Relaxed surfaces of Ge4NdGd3O14 (R-3m)

Miller indices refer to the conventional cell with roughly a = 7.1 Å, c = 17.4 Å. A slab's termination, or an adsorbate's site, needn't be the most stable one. Unless it was free, the lattice is the bulk crystal's, which may come from another functional.

A (11-20) slab (9 Gd, 12 Ge, 3 Nd and 42 O atoms, net moment 21 μB), relaxed in r2SCAN:
66
Lattice="7.1005 0 0 -0.0069 10.044 0 0 0 26.9113" pbc="T T F"
O 0.324 3.483 7.829
O 3.227 3.503 7.877
Gd 5.305 2.219 8.133
Ge 1.776 2.507 8.396
O 0.375 1.119 8.59
O 3.166 1.105 8.57
Nd 0.004 5.07 9.685
O 1.842 6.303 9.723
O 5.321 0.644 9.822
O 5.306 3.578 9.762
Gd 3.549 5.023 9.812
O 5.287 6.578 9.904
Ge 0.096 0.175 10.111
Ge 3.452 0.173 10.102
O 1.77 3.251 10.053
O 1.767 9.435 10.15
O 3.919 8.794 11.211
O 6.712 8.793 11.21
O 3.243 1.382 11.429
O 0.311 1.36 11.457
Gd 1.769 7.52 11.535
Ge 5.317 7.466 11.56
Ge 1.772 2.66 11.796
Gd 5.345 2.695 11.754
O 3.867 6.357 12.046
O 6.773 6.357 12.033
O 0.343 3.871 12.057
O 3.208 3.875 12.053
O 5.36 1.333 13.455
O 1.783 1.865 13.456
O 5.325 4.391 13.455
Ge 0.017 5.157 13.456
Ge 3.527 5.154 13.456
O 1.771 5.824 13.456
O 5.338 8.315 13.455
O 1.711 8.724 13.456
Nd 3.565 9.982 13.456
Gd 7.034 9.957 13.455
O 0.343 3.871 14.854
O 3.208 3.875 14.858
O 3.868 6.357 14.865
O 6.772 6.356 14.879
Ge 1.772 2.66 15.115
Gd 5.346 2.695 15.156
Gd 1.768 7.519 15.376
Ge 5.317 7.465 15.352
O 0.31 1.36 15.455
O 3.243 1.382 15.482
O 3.919 8.793 15.7
O 6.711 8.792 15.702
Ge 0.096 0.173 16.8
Ge 3.452 0.172 16.809
O 1.767 9.434 16.761
O 1.77 3.25 16.858
O 5.287 6.577 17.007
O 5.321 0.642 17.091
O 5.306 3.578 17.149
Gd 3.548 5.022 17.098
Nd 0.004 5.07 17.227
O 1.841 6.303 17.188
O 0.375 1.118 18.321
O 3.166 1.104 18.341
Ge 1.776 2.506 18.516
Gd 5.305 2.218 18.778
O 3.227 3.501 19.034
O 0.323 3.482 19.083

A (10-14) slab (9 Gd, 12 Ge, 3 Nd and 42 O atoms, net moment 21 μB), relaxed in r2SCAN with the first 26 atoms held:
66
Lattice="7.1039 0 0 0 10.044 0 0 0 26.885" pbc="T T F"
Gd 0 5.01 11.67
Ge 3.552 5.01 11.67
Ge 0 10.032 11.67
Nd 3.552 10.032 11.67
O 2.136 6.265 12.03
O 4.968 6.265 12.03
O 1.408 8.767 12.025
O 5.696 8.767 12.025
O 0 0.733 13.446
Gd 1.776 2.498 13.445
Gd 5.328 2.498 13.445
O 0 3.72 13.399
O 3.552 4.262 13.445
O 0 6.775 13.432
Ge 1.776 7.52 13.445
Ge 5.328 7.52 13.445
O 3.552 1.275 13.492
O 3.552 8.265 13.458
O 2.144 6.272 14.866
O 4.96 6.272 14.866
O 1.416 8.774 14.86
O 5.688 8.774 14.86
Nd 0 5.007 15.22
Ge 3.552 5.007 15.22
Ge 0 10.029 15.22
Gd 3.552 10.029 15.22
O 1.469 9.104 7.805
O 5.635 9.104 7.805
Gd 3.552 0.242 8.089
Ge 0 10.033 8.332
O 1.409 1.44 8.555
O 5.695 1.44 8.555
O 3.552 8.903 9.713
O 3.552 1.884 9.839
O 0 6.288 9.852
Gd 1.795 7.455 9.877
Gd 5.309 7.455 9.877
Ge 1.666 2.412 10.045
Ge 5.438 2.412 10.045
O 3.552 5.921 9.956
O 0 9.333 9.997
O 0 3.216 10.092
O 2.147 3.743 11.281
O 4.957 3.743 11.281
O 1.423 1.229 11.403
O 5.681 1.229 11.403
O 1.445 1.205 15.491
O 5.659 1.205 15.491
O 2.154 3.726 15.609
O 4.95 3.726 15.609
Ge 1.674 2.389 16.844
Ge 5.43 2.389 16.844
O 0 3.173 16.796
O 3.552 5.917 16.937
O 0 9.332 16.888
Gd 1.8 7.475 17.014
Gd 5.304 7.475 17.014
O 3.552 1.887 17.061
O 0 6.328 17.097
O 3.552 8.938 17.116
O 1.393 1.431 18.343
O 5.71 1.431 18.343
Ge 0 10.02 18.553
Nd 3.552 0.248 18.868
O 1.45 9.07 19.085
O 5.654 9.07 19.085

A (10-17) slab (15 Gd, 20 Ge, 5 Nd and 70 O atoms, net moment 35 μB), relaxed in r2SCAN with the first 43 atoms held:
110
Lattice="7.1039 0 0 -3.552 15.4811 0 0 0 27.4962" pbc="T T F"
Ge 1.776 2.841 11.62
Ge 5.328 2.841 11.62
Gd 0 10.582 11.62
Ge 3.552 10.582 11.62
O 3.552 3.563 11.803
O -2.136 11.721 12.258
O 2.136 11.721 12.258
O 0 6.012 12.367
O 3.552 6.529 12.536
O 2.144 1.301 12.716
O 4.96 1.301 12.716
Gd 1.776 7.729 12.771
Gd 5.328 7.729 12.771
O -1.408 14.157 12.826
O 1.408 14.157 12.826
Ge 0 15.47 12.771
Nd 3.552 15.47 12.771
O 0 8.93 13.006
O 3.552 9.447 13.176
O 1.416 3.738 13.285
O 5.688 3.738 13.285
O 0 11.896 13.739
Ge 0 4.877 13.923
Gd 3.552 4.877 13.923
Ge -1.776 12.618 13.923
Ge 1.776 12.618 13.923
O 3.552 13.34 14.107
O 1.416 6.016 14.561
O 5.688 6.016 14.561
O 3.552 0.307 14.67
O 0 0.824 14.84
O -2.144 11.078 15.02
O 2.144 11.078 15.02
Gd 1.776 2.025 15.075
Gd 5.328 2.025 15.075
O 2.144 8.453 15.129
O 4.96 8.453 15.129
Nd 0 9.765 15.075
Ge 3.552 9.765 15.075
O 3.552 3.225 15.31
O 0 3.743 15.479
O -1.416 13.514 15.588
O 1.416 13.514 15.588
O 0 2.312 7.71
O 3.552 1.924 7.912
Gd 1.781 3.444 8.28
Gd 5.323 3.444 8.28
O 3.552 4.78 8.266
O 0 5.132 8.623
O -1.49 15.088 8.843
O 1.49 15.088 8.843
O 3.552 8.125 8.992
Gd 0 0.686 9.187
O 0 9.015 9.168
Ge 3.552 0.653 9.275
Ge -1.762 8.453 9.546
Ge 1.762 8.453 9.546
O 2.102 1.959 10.015
O 5.002 1.959 10.015
O 3.552 11.645 10.124
O 0 12.078 10.102
Nd 3.552 5.578 10.319
Ge 0 5.504 10.385
O -1.445 6.924 10.382
O 1.445 6.924 10.382
Gd -1.744 13.358 10.401
Gd 1.744 13.358 10.401
O 1.455 4.377 10.592
O 5.649 4.377 10.592
O 3.552 14.569 10.726
O 0 15.124 10.935
O -2.069 9.405 11.022
O 2.069 9.405 11.022
O 0 2.149 11.498
O 3.552 6.132 16.03
Gd 3.552 14.461 16.125
Ge 0 14.574 16.095
Ge 1.797 6.899 16.222
Ge 5.307 6.899 16.222
O 0 7.594 16.442
O 2.086 0.312 16.781
O 5.018 0.312 16.781
O 3.552 10.174 16.933
Ge 0 4.134 17.203
O 1.39 5.307 17.311
O 5.714 5.307 17.311
O 0 10.459 17.325
Nd 3.552 4.207 17.519
O 1.378 2.845 17.637
O 5.725 2.845 17.637
O 0 13.584 17.701
O 2.183 7.754 17.823
O 4.921 7.754 17.823
Gd -1.781 11.7 17.834
Gd 1.781 11.7 17.834
O 3.552 13.112 17.901
Ge 1.865 1.174 18.334
Ge 5.239 1.174 18.334
Ge 3.552 8.986 18.301
O 3.552 2.007 18.503
Gd 0 8.665 18.506
O 0 0.675 18.561
O -2.118 9.845 19.125
O 2.118 9.845 19.125
Ge 0 14.027 19.458
O -1.37 15.426 19.62
O 1.37 15.426 19.62
O -1.423 12.938 19.831
O 1.423 12.938 19.831
Nd 3.552 14.174 19.866

A (21-31) slab (15 Gd, 20 Ge, 5 Nd and 70 O atoms, net moment 35 μB), relaxed in r2SCAN with the first 46 atoms held:
110
Lattice="7.1005 0 0 3.5399 15.4791 0 0 0 28.9121" pbc="T T F"
O 8.88 12.945 12.036
O 5.269 13.41 12.146
Gd 1.77 6.924 12.441
Ge 5.32 6.924 12.441
O 3.899 8.222 12.37
O 6.735 8.229 12.379
Gd 3.54 14.664 12.441
Nd 7.09 14.664 12.441
O 3.906 5.62 12.504
O 6.742 5.627 12.513
O 5.371 0.439 12.737
O 1.761 0.904 12.847
O 3.188 10.684 12.95
O 7.453 10.673 12.955
O 5.322 3.347 13.423
Ge 3.547 4.073 13.594
Ge 7.097 4.073 13.594
Gd 5.317 11.813 13.594
Ge 8.867 11.813 13.594
O 1.771 4.799 13.765
O 7.445 12.941 14.238
O 3.181 12.952 14.233
O 5.333 7.242 14.341
O 8.823 7.707 14.451
Ge 1.773 1.221 14.746
Gd 5.324 1.221 14.746
O 3.188 2.526 14.684
O 7.452 2.519 14.674
Nd 3.543 8.961 14.746
Gd 7.094 8.961 14.746
O 3.899 15.396 14.809
O 6.735 15.403 14.818
O 5.364 10.215 15.042
O 8.854 10.68 15.152
O 3.906 4.97 15.26
O 6.742 4.981 15.255
O 5.315 13.123 15.727
Gd 1.77 6.109 15.899
Ge 5.32 6.109 15.899
Ge 3.54 13.849 15.899
Ge 7.09 13.849 15.899
O 8.865 14.575 16.07
O 3.899 7.238 16.543
O 6.735 7.249 16.538
O 1.786 1.539 16.646
O 5.276 2.004 16.755
O 2.995 3.212 7.363
O 3.664 0.548 7.572
Gd 5.067 2.339 7.745
O 7.157 3.845 7.774
O 0.474 1.239 7.888
Ge 1.443 2.799 8.017
O 5.31 14.59 9.06
Ge 7.094 15.335 9.127
Ge 0.156 0.017 9.21
O 5.493 0.545 9.314
O 5.111 3.485 9.606
O 1.777 3.08 9.778
O 7.491 13.668 9.838
O 3.177 13.688 9.863
Nd 7.017 4.967 10.047
Gd 5.284 12.481 10.032
O 3.191 11.222 10.208
O 7.459 11.237 10.231
Gd 3.557 4.96 10.317
O 1.778 6.124 10.333
Ge 8.89 12.469 10.309
O 3.261 0.848 10.629
O 5.276 6.484 10.563
O 0.431 0.847 10.771
O 8.873 9.056 11.166
O 5.316 10.329 11.221
Gd 5.344 2.126 11.345
Ge 1.771 2.079 11.384
Ge 3.455 9.79 11.429
Ge 7.189 9.795 11.432
O 3.204 3.169 11.899
O 7.435 3.198 11.87
O 3.19 12.288 16.928
O 7.438 12.298 16.934
O 7.5 9.799 16.96
Ge 8.871 11.1 17.036
O 3.219 9.764 17.096
Gd 5.351 11.081 17.131
Gd 3.522 3.303 17.172
Nd 7.097 3.318 17.279
O 1.819 4.589 17.405
O 5.289 4.94 17.373
O 3.88 14.681 17.491
O 6.721 14.68 17.524
O 1.739 7.576 17.774
Ge 3.461 8.183 18.035
Ge 7.215 8.358 18.011
O 5.464 8.935 18.191
Gd 5.22 0.426 18.296
Ge 1.761 0.488 18.278
O 3.246 1.53 18.745
O 7.341 1.471 18.741
O 8.83 11.344 18.877
O 5.086 11.612 19.22
Gd 3.531 13.255 19.219
Nd 6.974 13.136 19.582
O 3.63 8.146 19.728
O 5.244 14.639 19.664
O 7.518 8.887 19.753
O 8.851 14.278 19.808
Gd 5.042 9.75 20.408
Ge 8.512 10.304 20.35
O 7.138 11.146 21.041
O 2.966 10.41 21.1
